Relaxed crystal structures

PtAl2 (Fm-3m), relaxed in PBE:
{"group": "Fm-3m", "cell": {"a": 5.946}, "sites": [["Pt", "4a", 0, 0, 0], ["Al", "8c", 0.25, 0.25, 0.25]]}

Rh2As (Fm-3m), relaxed in PBE:
{"group": "Fm-3m", "cell": {"a": 5.736}, "sites": [["As", "4a", 0, 0, 0], ["Rh", "8c", 0.25, 0.25, 0.25]]}

Pt2Ge (Fm-3m), relaxed in PBE:
{"group": "Fm-3m", "cell": {"a": 5.886}, "sites": [["Ge", "4a", 0, 0, 0], ["Pt", "8c", 0.25, 0.25, 0.25]]}

IrAl2 (Fm-3m), relaxed in PBE:
{"group": "Fm-3m", "cell": {"a": 5.893}, "sites": [["Ir", "4a", 0, 0, 0], ["Al", "8c", 0.25, 0.25, 0.25]]}

SrF2 (Fm-3m), relaxed in PBE:
{"group": "Fm-3m", "cell": {"a": 5.857}, "sites": [["Sr", "4a", 0, 0, 0], ["F", "8c", 0.25, 0.25, 0.25]]}

LaF2 (Fm-3m), relaxed in PBE:
{"group": "Fm-3m", "cell": {"a": 5.915}, "sites": [["La", "4a", 0, 0, 0], ["F", "8c", 0.25, 0.25, 0.25]]}

LaHF2 (Fm-3m), no spin, relaxed in PBE:
{"group": "Fm-3m", "cell": {"a": 5.855}, "sites": [["La", "4a", 0, 0, 0], ["F", "8c", 0.25, 0.25, 0.25], ["H", "4b", 0.5, 0.5, 0.5]]}

OsGe2 (Fm-3m), relaxed in PBE:
{"group": "Fm-3m", "cell": {"a": 5.971}, "sites": [["Os", "4a", 0, 0, 0], ["Ge", "8c", 0.25, 0.25, 0.25]]}

Ir2Sb (Fm-3m), relaxed in PBE:
{"group": "Fm-3m", "cell": {"a": 6.07}, "sites": [["Sb", "4a", 0, 0, 0], ["Ir", "8c", 0.25, 0.25, 0.25]]}
